Relaxed structures from a DFT study of the gas-phase protolysis TaBr5 + CH3OH → Ta(CH3O)Br4 + HBr

They can include metastable forms and fragments. Learned potentials proposed many of the starting structures.

A free molecule (4 Br, 1 C, 3 H, 1 O and 1 Ta atoms, singlet), relaxed in ωB97X-D3(BJ):
10
pbc="F F F"
Ta -0.17 -0.522 1.207
Br -1.167 -1.626 3.195
Br 1.359 -2.384 0.891
Br 0.624 1.335 2.549
Br -2.42 -0.507 0.222
C 0.355 0.764 -1.673
H 0.722 1.802 -1.671
H -0.681 0.733 -2.048
H 1.002 0.141 -2.309
O 0.375 0.264 -0.362

The reactants' complex (5 Br, 1 C, 4 H, 1 O and 1 Ta atoms, singlet), relaxed in ωB97X-D3(BJ):
12
pbc="F F F"
Ta 1.238 -0.457 0.66
Br 2.1 1.77 1.269
Br -0.045 -2.458 -0.058
Br -0.063 -0.47 2.798
Br 3.146 -1.689 1.423
Br 1.909 -0.068 -1.676
C -1.477 0.505 -1.11
H -0.822 0.517 -1.988
H -2.002 -0.459 -1.05
H -2.186 1.343 -1.158
O -0.631 0.681 0.044
H -1.165 0.785 0.845
